Relaxed surfaces of BaCaMgP2 (Cmc21)

Miller indices refer to the conventional cell with roughly a = 4.4 Å, b = 17.4 Å, c = 7.1 Å. A slab's termination, or an adsorbate's site, needn't be the most stable one. Unless it was free, the lattice is the bulk crystal's, which may come from another functional.

A (001) slab (4 Ba, 4 Ca, 4 Mg and 8 P atoms), relaxed in r2SCAN+rVV10 with the first 8 atoms held:
20
Lattice="4.3397 0 0 -2.1698 8.6526 0 0 0 28.606" pbc="T T F"
P 0 2.798 12.036
Ba 2.17 5.213 12.302
P 0 7.733 12.283
Ca 0 0.47 13.73
Mg 0 7.056 14.876
P 2.17 5.854 15.524
P 2.17 0.919 15.771
Ba 0 3.44 15.79
Mg 0 6.959 8.339
Ba 0 3.252 8.665
P 2.17 5.716 8.842
P 2.17 0.859 8.867
Ca 2.17 8.239 10.237
Mg 2.17 1.617 11.358
Ca 2.17 8.202 17.17
Mg 2.17 1.606 18.302
P 0 2.811 19.025
Ba 2.17 5.218 19.195
P 0 7.825 19.425
Ca 0 0.502 20.621

A (010) slab (4 Ba, 4 Ca, 4 Mg and 8 P atoms), relaxed in r2SCAN+rVV10:
20
Lattice="4.3397 0 0 0 6.9762 0 0 0 31.3322" pbc="T T F"
Ba 0 6.97 8.136
P 0 3.124 8.62
Mg 2.17 2.604 9.669
P 2.17 6.89 10.38
Ca 0 4.796 10.918
Ca 0 1.418 11.768
P 2.17 3.407 12.308
Mg 2.17 5.998 12.937
P 0 6.67 14.099
Ba 0 3.441 14.799
Ba 2.17 6.93 16.533
P 2.17 3.182 17.233
Mg 0 2.51 18.396
P 0 6.895 19.025
Ca 2.17 4.906 19.564
Ca 2.17 1.308 20.414
P 0 3.402 20.952
Mg 0 6.092 21.663
P 2.17 6.612 22.712
Ba 2.17 3.482 23.196

A (130) slab (6 Ba, 6 Ca, 6 Mg and 12 P atoms), relaxed in r2SCAN+rVV10:
30
Lattice="6.9762 0 0 0 10.8278 0 0 0 25.639" pbc="T T F"
Ca 1.243 8.081 8.21
Mg 2.501 5.192 8.698
P 0.007 5.721 8.87
Ba 6.93 2.503 8.978
P 6.781 10.129 9.324
P 3.267 2.955 9.387
Ba 3.541 10.65 9.766
P 3.381 7.289 9.895
Mg 5.904 7.815 10.166
Ca 4.903 4.86 10.848
Ca 1.347 5.648 11.502
Mg 2.492 2.659 11.811
P 6.905 3.171 12.242
Ba 6.962 10.642 12.463
P 6.582 7.439 12.76
P 3.094 0.388 12.879
Ba 3.474 8.013 13.176
P 3.417 4.656 13.397
Mg 5.98 5.168 13.828
Ca 4.835 2.179 14.137
Ca 1.415 2.967 14.791
Mg 2.416 0.011 15.473
P 6.869 0.538 15.744
Ba 0.053 8.005 15.873
P 6.756 4.872 16.252
P 3.293 8.526 16.314
Ba 3.442 5.324 16.661
P 3.495 2.106 16.769
Mg 5.989 2.634 16.941
Ca 4.732 10.574 17.429

A (011) slab (8 Ba, 8 Ca, 8 Mg and 16 P atoms), relaxed in r2SCAN+rVV10 with the first 14 atoms held:
40
Lattice="4.3397 0 0 0 18.6584 0 0 0 28.7337" pbc="T T F"
P 0 11.461 12.059
Mg 0 8.793 12.17
P 2.17 0.426 12.747
P 2.17 7.921 13.221
Ca 0 2.256 13.57
Ba 0 16.754 13.707
Ca 2.17 10.714 13.921
Mg 0 13.058 14.212
Ba 0 5.781 14.37
P 2.17 14.415 14.363
P 2.17 3.436 15.294
Mg 2.17 0.768 15.405
P 0 11.06 15.982
P 0 18.554 16.456
Ba 0 2.713 8.075
P 2.17 0.821 8.876
Mg 2.17 16.904 9.283
P 0 8.346 9.644
Ca 2.17 10.027 10.175
P 0 15.971 10.196
Ba 2.17 6.288 10.471
Ca 0 0.113 10.723
Mg 2.17 2.428 11.017
P 0 3.708 11.05
Ba 2.17 13.797 11.219
Ca 2.17 12.74 16.87
Ca 0 2.743 17.123
Ba 2.17 8.747 17.123
Mg 2.17 5.024 17.383
Ba 2.17 16.353 17.416
P 0 6.287 17.543
Mg 0 11.314 18.685
P 0 14.08 18.664
P 2.17 3.221 19.356
P 2.17 10.703 19.582
Ca 0 4.922 19.918
Ba 0 0.756 20.142
Ca 2.17 13.299 20.313
Mg 0 15.969 20.344
P 2.17 17.139 20.617
